Relaxed structures: I4/mcm V5Si3(110) on P63/mmc La(0001)

4 cells of V5Si3(110) on 10 of La(0001), with [1-1-3] along [5-4-10]; the film is strained by +2.9% and −4.4% in the plane and +0.7% along its normal. The learned potential PET-MAD placed the film on the substrate, for up to three pairs of terminations. DFT then relaxed up to 6 Å on each side of the interface, with the rest of the substrate held and the rest of the film rigid, and the same atoms of each slab alone.

The interface (40 La, 48 Si and 80 V atoms), relaxed in r2SCAN+rVV10:
168
Lattice="-1.8751 9.7435 0 -11.2508 -6.4957 0 0 0 38.4" pbc="T T F"
La -11.247 -4.337 7.6
La -9.372 -1.089 7.6
La -5.621 -1.089 7.6
La -11.247 2.159 7.6
La -7.496 2.159 7.6
La -3.746 2.159 7.6
La -9.372 5.407 7.6
La -5.621 5.407 7.6
La -1.871 5.407 7.6
La -3.746 8.655 7.6
La -9.364 -3.259 10.369
La -11.239 -0.012 10.369
La -7.489 -0.012 10.369
La -3.738 -0.012 10.369
La -13.114 3.236 10.369
La -9.364 3.236 10.369
La -5.613 3.236 10.369
La -1.863 3.236 10.369
La -7.489 6.484 10.369
La -3.738 6.484 10.369
La -7.47 -2.248 13.266
La -5.616 1.036 13.282
La -11.251 4.188 13.258
La -1.811 7.412 13.304
La -11.335 -2.206 13.406
La -3.881 -2.164 13.432
La -2.004 1.077 13.438
La -3.698 4.207 13.373
La -7.695 4.301 13.375
La -9.486 1.017 13.464
La -1.852 9.38 15.91
La -9.027 -3.529 15.966
La -7.079 0.019 15.996
La -5.781 3.547 16.004
La -3.529 6.345 16.047
La -9.574 2.978 16.846
La -5.565 -3.174 16.893
La -10.727 -0.326 16.853
La -3.599 0.373 16.86
La -1.385 2.841 16.855
Si -10.269 -5.595 18.606
Si -7.991 -1.607 18.579
V -1.255 -0.595 18.71
V -7.845 1.082 18.748
V -12.34 1.465 18.713
Si -5.623 2.381 18.714
V -3.448 3.886 18.692
V -5.437 5.108 18.7
V -8.024 -4.266 18.775
V -10.211 -2.955 18.791
V -5.753 -0.233 18.778
Si -3.241 6.533 18.845
V -7.584 3.704 19.564
V -1.266 5.27 19.56
V -5.251 7.726 19.625
V -6.029 -2.77 19.731
V -9.921 -0.367 19.687
V -3.666 1.286 19.749
V -0.996 2.017 19.703
V -10.221 2.886 19.694
V -9.74 -4.65 20.948
V -8.528 -2.604 20.937
V -7.409 -0.591 20.945
V -12.742 3.086 20.944
Si -2.588 3.413 20.942
Si -11.006 -2.517 21.005
Si -4.932 -0.685 20.996
Si -2.083 -0.109 20.965
Si -11.533 0.937 20.963
V -6.181 1.452 20.986
Si -8.626 1.561 20.984
V -5.061 3.455 20.976
Si -9.145 4.99 20.993
V -3.846 5.512 21.02
Si -6.299 5.585 20.953
V -2.719 7.528 21.029
V -6.044 -2.859 22.303
V -9.891 -0.339 22.296
V -3.703 1.216 22.288
V -1.006 2.076 22.272
V -10.28 2.827 22.305
V -7.544 3.699 22.301
V -1.366 5.283 22.308
V -5.205 7.741 22.296
Si -10.321 -5.653 23.157
Si -7.971 -1.602 23.155
Si -5.622 2.463 23.18
Si -3.285 6.514 23.201
V -8.087 -4.387 23.293
V -10.196 -2.877 23.3
V -1.294 -0.451 23.292
V -5.745 -0.325 23.299
V -7.859 1.181 23.296
V -12.297 1.305 23.288
V -3.389 3.746 23.28
V -5.525 5.226 23.284
Si -4.69 -2.417 24.306
Si -11.253 -0.793 24.306
Si -3.518 -0.386 24.275
Si -10.081 1.238 24.275
Si -2.346 1.643 24.306
Si -8.909 3.267 24.306
Si -1.174 3.674 24.275
Si -7.737 5.298 24.275
V -11.374 -4.909 25.293
V -6.914 -2.357 25.294
V -9.03 -0.85 25.293
V -4.57 1.703 25.294
V -6.686 3.21 25.293
V -11.133 3.327 25.294
V -2.226 5.763 25.294
V -4.342 7.27 25.293
Si -9.143 -3.635 25.414
Si -6.799 0.425 25.414
Si -4.455 4.485 25.414
Si -2.111 8.545 25.414
V -11.049 -2.354 26.266
V -4.895 -0.855 26.263
V -2.142 0.082 26.266
V -11.458 0.769 26.263
V -8.705 1.706 26.266
V -2.551 3.204 26.263
V -9.114 4.828 26.263
V -6.361 5.765 26.266
V -9.688 -4.659 27.631
Si -6.154 -2.774 27.593
V -8.603 -2.611 27.633
V -7.344 -0.599 27.631
Si -9.791 -0.434 27.592
Si -3.81 1.286 27.593
V -6.259 1.449 27.633
Si -0.885 2.002 27.592
Si -10.373 2.91 27.593
V -12.822 3.073 27.633
V -5 3.461 27.631
Si -7.448 3.626 27.592
Si -1.466 5.346 27.593
V -3.915 5.509 27.633
V -2.656 7.52 27.631
Si -5.104 7.685 27.592
V -11.044 -2.347 28.922
V -4.898 -0.861 28.928
V -2.138 0.088 28.922
V -11.461 0.763 28.928
V -8.7 1.712 28.922
V -2.554 3.199 28.928
V -9.117 4.823 28.928
V -6.357 5.772 28.922
V -11.389 -4.922 29.867
Si -9.145 -3.633 29.929
V -6.897 -2.353 29.872
V -9.045 -0.862 29.867
Si -6.801 0.427 29.929
V -4.553 1.707 29.872
V -6.701 3.197 29.867
V -11.116 3.331 29.872
Si -4.457 4.486 29.929
V -2.209 5.767 29.872
V -4.357 7.257 29.867
Si -2.114 8.546 29.929
Si -4.69 -2.419 30.934
Si -11.253 -0.795 30.934
Si -3.513 -0.388 30.949
Si -10.076 1.236 30.949
Si -2.346 1.641 30.934
Si -8.909 3.265 30.934
Si -1.169 3.672 30.949
Si -7.732 5.295 30.949

The strained slab of I4/mcm V5Si3(110) alone (48 Si and 80 V atoms), relaxed in r2SCAN+rVV10:
128
Lattice="-1.8751 9.7435 0 -11.2508 -6.4957 0 0 0 25.6" pbc="T T F"
Si -10.237 -5.614 6.633
Si -7.892 -1.551 6.633
Si -5.548 2.505 6.633
Si -3.204 6.568 6.633
V -8.041 -4.209 6.774
V -10.091 -2.95 6.773
V -1.189 -0.512 6.774
V -5.688 -0.156 6.774
V -7.75 1.109 6.775
V -12.252 1.468 6.775
V -3.351 3.907 6.773
V -5.401 5.167 6.773
V -5.961 -2.693 7.742
V -9.823 -0.406 7.738
V -3.616 1.361 7.738
V -0.916 2.026 7.741
V -10.18 2.986 7.738
V -7.479 3.649 7.741
V -1.272 5.425 7.741
V -5.135 7.715 7.737
V -9.665 -4.615 8.97
V -8.464 -2.55 8.97
Si -10.931 -2.495 8.974
V -7.321 -0.554 8.97
Si -4.854 -0.61 8.976
Si -2.025 -0.06 8.976
Si -11.417 1.014 8.976
V -6.121 1.508 8.97
Si -8.588 1.564 8.976
V -12.684 3.133 8.97
Si -2.511 3.449 8.974
V -4.978 3.505 8.97
Si -9.074 5.073 8.973
Si -6.243 5.624 8.974
V -3.777 5.569 8.969
V -2.633 7.565 8.97
V -5.96 -2.793 10.304
V -9.827 -0.314 10.303
V -3.616 1.268 10.304
V -0.92 2.123 10.303
V -10.179 2.892 10.304
V -7.483 3.747 10.303
V -1.272 5.327 10.304
V -5.139 7.805 10.303
Si -10.237 -5.612 11.176
Si -7.894 -1.553 11.176
Si -5.55 2.507 11.176
Si -3.206 6.567 11.176
V -8.006 -4.327 11.3
V -10.124 -2.839 11.3
V -1.217 -0.403 11.301
V -5.662 -0.267 11.301
V -7.78 1.221 11.3
V -12.225 1.357 11.3
V -3.318 3.793 11.3
V -5.436 5.28 11.3
Si -4.612 -2.365 12.315
Si -11.175 -0.742 12.315
Si -3.44 -0.335 12.284
Si -10.003 1.289 12.284
Si -2.268 1.694 12.315
Si -8.831 3.318 12.315
Si -1.096 3.725 12.284
Si -7.659 5.349 12.284
V -11.296 -4.858 13.302
V -6.836 -2.306 13.303
V -8.952 -0.799 13.302
V -4.492 1.754 13.303
V -6.608 3.261 13.302
V -11.055 3.378 13.303
V -2.148 5.814 13.303
V -4.264 7.321 13.302
Si -9.065 -3.584 13.423
Si -6.721 0.476 13.423
Si -4.378 4.536 13.423
Si -2.034 8.596 13.423
V -10.971 -2.303 14.275
V -4.817 -0.804 14.272
V -2.064 0.133 14.275
V -11.38 0.82 14.272
V -8.627 1.757 14.275
V -2.473 3.255 14.272
V -9.036 4.879 14.272
V -6.283 5.816 14.275
V -9.61 -4.608 15.64
Si -6.076 -2.723 15.602
V -8.525 -2.56 15.641
V -7.266 -0.548 15.64
Si -9.714 -0.383 15.601
Si -3.732 1.337 15.602
V -6.181 1.5 15.641
Si -0.807 2.053 15.601
Si -10.295 2.961 15.602
V -12.744 3.124 15.641
V -4.922 3.512 15.64
Si -7.37 3.677 15.601
Si -1.389 5.397 15.602
V -3.837 5.56 15.641
V -2.578 7.571 15.64
Si -5.026 7.736 15.601
V -10.966 -2.296 16.931
V -4.82 -0.81 16.937
V -2.06 0.139 16.931
V -11.383 0.814 16.937
V -8.623 1.763 16.931
V -2.476 3.25 16.937
V -9.039 4.874 16.937
V -6.279 5.823 16.931
V -11.311 -4.871 17.876
Si -9.067 -3.582 17.938
V -6.819 -2.302 17.881
V -8.967 -0.811 17.876
Si -6.723 0.477 17.938
V -4.475 1.758 17.881
V -6.623 3.248 17.876
V -11.038 3.382 17.881
Si -4.38 4.537 17.938
V -2.131 5.818 17.881
V -4.279 7.308 17.876
Si -2.036 8.597 17.938
Si -4.612 -2.368 18.943
Si -11.175 -0.744 18.943
Si -2.268 1.692 18.943
Si -8.831 3.316 18.943
Si -3.435 -0.337 18.958
Si -9.998 1.287 18.958
Si -1.091 3.723 18.958
Si -7.654 5.346 18.958

The interface (40 La, 48 Si and 80 V atoms), relaxed in r2SCAN+rVV10:
168
Lattice="-1.8751 9.7435 0 -11.2508 -6.4957 0 0 0 38.4" pbc="T T F"
La -11.247 -4.337 7.651
La -9.372 -1.089 7.651
La -5.621 -1.089 7.651
La -11.247 2.159 7.651
La -7.496 2.159 7.651
La -3.746 2.159 7.651
La -9.372 5.407 7.651
La -5.621 5.407 7.651
La -1.871 5.407 7.651
La -3.746 8.655 7.651
La -9.364 -3.259 10.42
La -11.239 -0.012 10.42
La -7.489 -0.012 10.42
La -3.738 -0.012 10.42
La -13.114 3.236 10.42
La -9.364 3.236 10.42
La -5.613 3.236 10.42
La -1.863 3.236 10.42
La -7.489 6.484 10.42
La -3.738 6.484 10.42
La -11.232 -2.229 13.326
La -5.82 0.984 13.347
La -9.353 1.138 13.321
La -1.939 1.074 13.283
La -7.572 4.378 13.319
La -3.743 4.398 13.395
La -5.659 7.451 13.395
La -2.115 7.638 13.361
La -7.538 -2.221 13.52
La -11.372 4.206 13.569
La -11.34 0.572 15.948
La -3.985 -0.259 16.11
La -5.427 2.925 16.119
La -1.717 3.113 16.142
La -7.735 0.115 16.741
La -8.875 3.098 16.821
La -9.668 -3.041 16.887
La -0.697 -0.184 16.944
La -7.069 6.36 16.872
La -3.61 5.822 17.186
Si -11.902 -1.366 18.122
Si -11.334 2.715 18.441
Si -4.815 1.219 18.523
Si -7.332 -2.727 18.607
Si -5.846 -0.935 18.612
Si -3.56 3.232 18.627
Si -1.48 7.274 18.616
Si -10.178 4.842 18.667
V -10.333 0.61 19.56
Si -8.068 1.958 19.601
V -1.343 3.131 19.617
V -5.839 3.344 19.613
Si -5.692 6.062 19.649
V -10.557 -4.859 19.664
V -3.72 -0.897 19.677
Si -1.555 0.425 19.714
V -7.928 4.754 19.673
Si -10.367 -2.065 19.775
V -8.183 -0.728 19.761
V -3.575 7.491 19.767
V -10.016 3.225 20.537
V -8.521 -3.383 20.632
V -5.786 -2.444 20.585
V -6.166 0.695 20.567
V -3.468 1.655 20.615
V -12.721 2.365 20.553
V -3.796 4.812 20.649
V -1.179 5.663 20.578
Si -9.756 -5.291 21.94
V -2.09 -0.64 21.946
Si -4.544 -0.511 21.946
V -8.638 0.971 21.903
Si -11.097 1.097 21.897
Si -5.098 2.875 21.926
V -7.54 2.996 21.902
Si -2.16 3.531 21.923
V -6.292 5.04 21.912
Si -8.751 5.159 21.949
V -5.199 7.079 21.94
V -10.972 -3.109 21.952
Si -7.399 -1.213 21.977
V -9.87 -1.053 21.959
V -0.95 1.379 21.951
Si -2.735 6.952 21.967
V -8.523 -3.357 23.29
V -5.767 -2.429 23.301
V -12.342 -0.808 23.275
V -6.167 0.73 23.282
V -3.437 1.643 23.275
V -12.724 2.341 23.285
V -9.991 3.237 23.283
V -3.826 4.769 23.267
Si -10.429 -2.075 24.134
Si -1.522 0.361 24.134
Si -8.085 1.985 24.134
Si -5.741 6.045 24.134
V -10.54 -4.858 24.256
V -3.754 -0.918 24.256
V -8.196 -0.798 24.256
V -10.317 0.706 24.256
V -1.41 3.142 24.256
V -5.853 3.262 24.256
V -7.973 4.766 24.256
V -3.509 7.322 24.256
Si -5.974 -0.858 25.244
Si -12.537 0.766 25.244
Si -3.63 3.202 25.244
Si -10.193 4.826 25.244
Si -7.146 -2.889 25.276
Si -4.802 1.171 25.276
Si -11.365 2.795 25.276
Si -2.458 5.231 25.276
V -9.374 -2.822 26.241
V -11.484 -1.33 26.241
V -2.577 1.106 26.241
V -7.03 1.238 26.241
V -9.14 2.729 26.241
V -4.686 5.298 26.241
V -6.796 6.789 26.241
V -2.342 9.357 26.241
Si -11.602 -4.109 26.386
Si -9.258 -0.049 26.386
Si -6.914 4.011 26.386
Si -4.57 8.07 26.386
V -9.677 -5.367 27.237
V -7.333 -1.307 27.237
V -4.619 -0.412 27.239
V -11.182 1.212 27.239
V -4.989 2.753 27.237
V -2.275 3.648 27.239
V -8.838 5.271 27.239
V -2.645 6.812 27.237
Si -8.587 -3.196 28.547
Si -5.707 -2.582 28.546
Si -12.27 -0.958 28.546
Si -6.243 0.864 28.547
Si -3.363 1.478 28.546
Si -12.806 2.487 28.547
Si -9.926 3.102 28.546
Si -3.899 4.923 28.547
V -11.044 -3.092 28.606
V -9.814 -1.064 28.608
V -2.137 -0.656 28.606
V -8.7 0.968 28.606
V -0.907 1.372 28.608
V -7.47 2.996 28.608
V -6.356 5.028 28.606
V -5.126 7.056 28.608
V -9.67 -5.301 29.82
V -7.326 -1.241 29.82
V -4.615 -0.474 29.821
V -11.178 1.15 29.821
V -4.982 2.819 29.82
V -2.271 3.585 29.821
V -8.834 5.209 29.821
V -2.638 6.879 29.82
V -9.345 -2.73 30.766
V -11.511 -1.421 30.764
V -2.604 1.015 30.764
V -7.002 1.329 30.766
V -9.167 2.639 30.764
V -4.658 5.389 30.766
V -6.823 6.699 30.764
V -2.314 9.449 30.766
Si -11.595 -4.106 30.916
Si -9.251 -0.046 30.916
Si -6.907 4.014 30.916
Si -4.563 8.074 30.916

The strained slab of I4/mcm V5Si3(110) alone (48 Si and 80 V atoms), relaxed in r2SCAN+rVV10:
128
Lattice="-1.8751 9.7435 0 -11.2508 -6.4957 0 0 0 25.6" pbc="T T F"
Si -5.976 -0.838 6.631
Si -12.539 0.786 6.631
Si -3.632 3.222 6.631
Si -10.195 4.846 6.631
Si -7.148 -2.868 6.651
Si -4.804 1.192 6.651
Si -11.367 2.816 6.651
Si -2.46 5.252 6.651
Si -10.43 -2.055 7.64
Si -1.523 0.38 7.64
Si -8.086 2.004 7.64
Si -5.742 6.064 7.64
V -10.549 -4.822 7.733
V -3.747 -0.914 7.733
V -8.205 -0.762 7.733
V -10.31 0.71 7.733
V -1.403 3.146 7.733
V -5.861 3.298 7.733
V -7.966 4.77 7.733
V -3.517 7.358 7.733
V -8.574 -3.355 8.62
V -5.723 -2.38 8.621
V -12.286 -0.756 8.621
V -6.229 0.705 8.62
V -3.379 1.68 8.621
V -12.793 2.329 8.62
V -9.942 3.304 8.621
V -3.886 4.765 8.62
Si -9.77 -5.276 9.984
V -10.971 -3.083 9.96
Si -7.426 -1.216 9.984
V -9.888 -1.028 9.96
V -2.064 -0.647 9.96
Si -4.526 -0.459 9.984
V -8.627 0.977 9.96
Si -11.089 1.165 9.984
V -0.981 1.408 9.96
Si -5.082 2.844 9.984
V -7.544 3.032 9.96
Si -2.182 3.601 9.984
V -6.283 5.037 9.96
Si -8.745 5.225 9.984
Si -2.739 6.904 9.984
V -5.2 7.092 9.96
V -8.525 -3.336 11.336
V -5.771 -2.399 11.336
V -12.335 -0.775 11.336
V -6.181 0.724 11.336
V -3.428 1.66 11.336
V -12.744 2.348 11.336
V -9.991 3.284 11.336
V -3.837 4.784 11.336
Si -10.43 -2.055 12.176
Si -1.523 0.381 12.176
Si -8.086 2.005 12.176
Si -5.742 6.065 12.176
V -10.541 -4.837 12.297
V -3.755 -0.897 12.297
V -8.197 -0.778 12.297
V -10.318 0.727 12.297
V -1.411 3.162 12.297
V -5.853 3.282 12.297
V -7.974 4.786 12.297
V -3.51 7.342 12.297
Si -7.147 -2.868 13.317
Si -5.975 -0.838 13.286
Si -12.538 0.786 13.286
Si -4.803 1.191 13.317
Si -11.366 2.815 13.317
Si -3.631 3.222 13.286
Si -10.194 4.846 13.286
Si -2.459 5.251 13.317
V -9.375 -2.801 14.283
V -11.485 -1.31 14.282
V -2.578 1.126 14.282
V -7.031 1.258 14.283
V -9.141 2.75 14.282
V -4.687 5.318 14.283
V -6.797 6.81 14.282
V -2.343 9.378 14.283
Si -11.602 -4.088 14.428
Si -9.259 -0.029 14.428
Si -6.915 4.031 14.428
Si -4.571 8.091 14.428
V -9.678 -5.347 15.278
V -7.334 -1.287 15.278
V -4.62 -0.392 15.281
V -11.182 1.232 15.281
V -4.99 2.773 15.278
V -2.276 3.668 15.281
V -8.839 5.292 15.281
V -2.646 6.833 15.278
Si -8.588 -3.176 16.589
V -11.045 -3.071 16.647
Si -5.708 -2.562 16.588
V -9.815 -1.044 16.649
Si -12.271 -0.938 16.588
V -2.138 -0.635 16.647
Si -6.244 0.884 16.589
V -8.701 0.989 16.647
V -0.908 1.392 16.649
Si -3.364 1.498 16.588
Si -12.807 2.508 16.589
V -7.471 3.016 16.649
Si -9.927 3.122 16.588
Si -3.9 4.944 16.589
V -6.357 5.048 16.647
V -5.127 7.076 16.649
V -9.671 -5.28 17.861
V -7.327 -1.22 17.861
V -4.616 -0.454 17.863
V -11.179 1.17 17.863
V -4.983 2.839 17.861
V -2.272 3.606 17.863
V -8.835 5.23 17.863
V -2.639 6.899 17.861
V -9.346 -2.71 18.808
V -11.511 -1.4 18.806
V -2.604 1.036 18.806
V -7.002 1.35 18.808
V -9.168 2.66 18.806
V -4.659 5.41 18.808
V -6.824 6.719 18.806
V -2.315 9.47 18.808
Si -11.595 -4.085 18.958
Si -9.252 -0.025 18.958
Si -6.908 4.035 18.958
Si -4.564 8.094 18.958

The interface (40 La, 48 Si and 80 V atoms), relaxed in r2SCAN+rVV10:
168
Lattice="-1.8751 9.7435 0 -11.2508 -6.4957 0 0 0 38.4" pbc="T T F"
La -11.247 -4.337 7.397
La -9.372 -1.089 7.397
La -5.621 -1.089 7.397
La -11.247 2.159 7.397
La -7.496 2.159 7.397
La -3.746 2.159 7.397
La -9.372 5.407 7.397
La -5.621 5.407 7.397
La -1.871 5.407 7.397
La -3.746 8.655 7.397
La -9.364 -3.259 10.166
La -11.239 -0.012 10.166
La -7.489 -0.012 10.166
La -3.738 -0.012 10.166
La -13.114 3.236 10.166
La -9.364 3.236 10.166
La -5.613 3.236 10.166
La -1.863 3.236 10.166
La -7.489 6.484 10.166
La -3.738 6.484 10.166
La -9.486 -5.331 13.019
La -7.544 -2.236 13.047
La -9.499 0.923 13.079
La -7.465 4.202 13.064
La -3.794 4.244 13.072
La -5.75 7.465 13.143
La -1.852 7.546 13.112
La -2.018 0.977 13.228
La -5.598 1.125 13.203
La -11.443 -2.175 13.278
La -9.694 3.282 15.523
La -7.575 -0.048 15.835
La -6.425 -3.522 16.201
La -9.423 -3.203 16.18
La -13.098 3.203 16.152
La -3.703 6.244 16.296
La -4.117 -0.664 16.551
La -2.142 3.011 16.632
La -10.967 0.351 16.732
La -6.276 3.148 16.735
Si -8.7 1.844 17.984
Si -6.133 6.057 18.001
Si -11.265 -2.211 18.119
Si -2.028 0.38 18.114
Si -7.863 -3.065 18.917
Si -5.491 0.944 18.908
V -9.79 4.007 18.899
V -10.193 -4.405 18.975
V -5.596 -1.726 19.024
V -7.747 -0.345 18.966
Si -12.021 2.613 18.975
V -5.316 3.834 19.043
Si -3.093 5.026 19.02
V -3.117 7.871 19.013
V -12.228 -0.068 19.076
V -3.313 2.292 19.123
V -7.773 5.411 19.805
V -9.706 -1.701 19.897
V -3.572 -0.289 19.964
V -10.124 1.363 19.972
V -7.322 2.322 19.954
V -4.924 6.435 20.047
V -0.73 0.722 20.087
V -1.264 3.764 20.122
V -8.322 -4.056 21.208
V -7.268 -2.016 21.195
V -6.014 0.005 21.23
V -4.94 2.052 21.221
Si -9.008 3.543 21.208
V -11.457 3.669 21.242
Si -10.743 -3.879 21.309
Si -4.824 -2.176 21.291
Si -11.366 -0.546 21.293
Si -8.46 0.151 21.256
V -12.552 1.63 21.264
V -3.689 4.065 21.297
Si -6.151 4.244 21.272
V -2.572 6.11 21.281
Si -3.735 8.316 21.316
Si -2.5 1.871 21.355
V -9.723 -1.76 22.604
V -3.558 -0.245 22.616
V -0.795 0.677 22.633
V -10.101 1.387 22.596
V -7.402 2.302 22.585
V -1.21 3.816 22.616
V -7.773 5.44 22.61
V -5.032 6.366 22.623
Si -7.803 -3.021 23.44
Si -5.479 1.026 23.449
Si -12.005 2.668 23.466
Si -3.121 5.092 23.485
V -10.015 -4.314 23.617
V -5.587 -1.743 23.596
V -7.694 -0.267 23.581
V -12.139 -0.117 23.603
V -3.26 2.304 23.64
V -5.352 3.798 23.585
V -9.781 3.955 23.556
V -2.989 7.866 23.621
Si -11.088 -2.22 24.608
Si -3.354 -1.813 24.577
Si -9.916 -0.189 24.577
Si -2.182 0.216 24.608
Si -8.745 1.84 24.608
Si -1.01 2.247 24.577
Si -7.573 3.871 24.577
Si -6.401 5.9 24.608
V -11.21 -6.336 25.595
V -6.75 -3.784 25.596
V -8.866 -2.276 25.595
V -4.406 0.276 25.596
V -6.522 1.783 25.595
V -10.969 1.9 25.596
V -2.062 4.336 25.596
V -4.178 5.843 25.595
Si -8.981 -5.063 25.73
Si -6.637 -1.003 25.73
Si -4.293 3.057 25.73
Si -1.949 7.117 25.73
V -10.898 -3.784 26.574
V -4.72 -2.28 26.57
V -11.283 -0.656 26.57
V -8.554 0.276 26.574
V -2.376 1.779 26.57
V -8.939 3.403 26.57
V -6.21 4.336 26.574
V -3.866 8.396 26.574
Si -9.623 -1.881 27.895
Si -3.651 -0.123 27.895
Si -0.716 0.555 27.895
Si -10.214 1.5 27.895
Si -7.279 2.179 27.895
Si -1.307 3.936 27.895
Si -7.87 5.56 27.895
Si -4.935 6.239 27.895
V -8.438 -4.041 27.96
V -7.179 -2.023 27.96
V -6.094 0.018 27.96
V -12.657 1.642 27.96
V -4.835 2.037 27.96
V -11.398 3.661 27.96
V -3.75 4.078 27.96
V -2.491 6.097 27.96
V -10.875 -3.816 29.149
V -8.531 0.244 29.149
V -6.187 4.304 29.149
V -3.843 8.364 29.149
V -4.738 -2.247 29.152
V -11.301 -0.623 29.152
V -2.394 1.813 29.152
V -8.957 3.437 29.152
Si -8.979 -5.059 30.244
V -6.633 -3.747 30.195
V -8.978 -2.307 30.195
Si -6.635 -0.999 30.244
V -0.071 0.129 30.195
V -4.289 0.313 30.195
V -6.634 1.753 30.195
V -10.852 1.937 30.195
Si -4.291 3.061 30.244
V -1.945 4.373 30.195
V -4.29 5.813 30.195
Si -1.947 7.121 30.244
Si -3.358 -1.81 31.148
Si -9.921 -0.186 31.148
Si -1.014 2.25 31.148
Si -7.577 3.874 31.148

The strained slab of I4/mcm V5Si3(110) alone (48 Si and 80 V atoms), relaxed in r2SCAN+rVV10:
128
Lattice="-1.8751 9.7435 0 -11.2508 -6.4957 0 0 0 26.88" pbc="T T F"
Si -11.126 -2.155 6.869
Si -2.219 0.28 6.869
Si -8.782 1.904 6.869
Si -6.438 5.964 6.869
V -10.183 -4.279 7.838
Si -7.843 -2.967 7.791
V -5.503 -1.654 7.838
V -7.839 -0.219 7.838
V -12.066 -0.03 7.838
Si -5.499 1.093 7.791
V -3.159 2.406 7.838
Si -12.062 2.717 7.791
V -5.495 3.841 7.838
V -9.722 4.03 7.838
Si -3.155 5.153 7.791
V -3.151 7.901 7.838
V -9.731 -1.707 8.848
V -3.613 -0.168 8.849
V -0.824 0.729 8.848
V -10.176 1.456 8.849
V -7.387 2.353 8.848
V -1.269 3.892 8.849
V -7.832 5.516 8.849
V -5.043 6.413 8.848
V -8.396 -3.99 10.092
Si -10.845 -3.847 10.131
Si -4.843 -2.087 10.131
V -7.291 -1.944 10.093
Si -11.406 -0.463 10.131
V -6.053 0.07 10.092
Si -8.501 0.213 10.131
V -12.616 1.694 10.092
Si -2.499 1.973 10.131
V -4.947 2.116 10.093
Si -9.062 3.596 10.131
V -11.51 3.74 10.093
V -3.709 4.129 10.092
Si -6.157 4.272 10.131
V -2.603 6.176 10.093
Si -3.813 8.332 10.131
V -9.762 -1.705 11.448
V -3.582 -0.17 11.448
V -0.856 0.731 11.448
V -10.145 1.454 11.448
V -7.418 2.355 11.448
V -1.238 3.89 11.448
V -7.801 5.514 11.448
V -5.075 6.414 11.448
Si -7.844 -2.967 12.306
Si -5.5 1.093 12.306
Si -12.063 2.717 12.306
Si -3.156 5.152 12.306
V -10.071 -4.251 12.442
V -5.616 -1.684 12.442
V -7.727 -0.191 12.442
V -12.179 -0.06 12.442
V -3.272 2.376 12.442
V -5.383 3.869 12.442
V -9.835 4 12.442
V -3.04 7.929 12.442
Si -11.125 -2.156 13.448
Si -3.39 -1.749 13.417
Si -9.953 -0.125 13.417
Si -2.218 0.28 13.448
Si -8.781 1.904 13.448
Si -1.046 2.311 13.417
Si -7.609 3.935 13.417
Si -6.438 5.964 13.448
V -11.247 -6.273 14.435
V -6.786 -3.72 14.436
V -8.903 -2.213 14.435
V -4.442 0.339 14.436
V -6.559 1.847 14.435
V -11.005 1.963 14.436
V -2.099 4.399 14.436
V -4.215 5.907 14.435
Si -9.017 -4.999 14.57
Si -6.673 -0.939 14.57
Si -4.33 3.12 14.57
Si -1.986 7.18 14.57
V -10.934 -3.72 15.414
V -4.756 -2.217 15.411
V -11.319 -0.593 15.411
V -8.59 0.34 15.414
V -2.413 1.843 15.411
V -8.976 3.467 15.411
V -6.247 4.399 15.414
V -3.903 8.459 15.414
Si -9.66 -1.817 16.736
Si -3.688 -0.06 16.735
Si -0.753 0.619 16.736
Si -10.251 1.564 16.735
Si -7.316 2.242 16.736
Si -1.344 4 16.735
Si -7.907 5.624 16.735
Si -4.972 6.302 16.736
V -8.475 -3.978 16.801
V -7.216 -1.959 16.8
V -6.131 0.082 16.801
V -12.694 1.706 16.801
V -4.872 2.1 16.8
V -11.435 3.724 16.8
V -3.787 4.142 16.801
V -2.528 6.16 16.8
V -10.912 -3.752 17.989
V -4.775 -2.184 17.993
V -11.338 -0.56 17.993
V -8.568 0.308 17.989
V -2.431 1.876 17.993
V -8.994 3.5 17.993
V -6.224 4.367 17.989
V -3.88 8.427 17.989
V -6.67 -3.683 19.035
V -9.014 -2.244 19.035
V -0.108 0.192 19.035
V -4.326 0.377 19.035
V -6.671 1.816 19.035
V -10.889 2.001 19.035
V -1.982 4.436 19.035
V -4.327 5.876 19.035
Si -9.016 -4.995 19.084
Si -6.672 -0.935 19.084
Si -4.328 3.125 19.084
Si -1.984 7.184 19.084
Si -3.395 -1.746 19.988
Si -9.958 -0.122 19.988
Si -1.051 2.314 19.988
Si -7.614 3.938 19.988
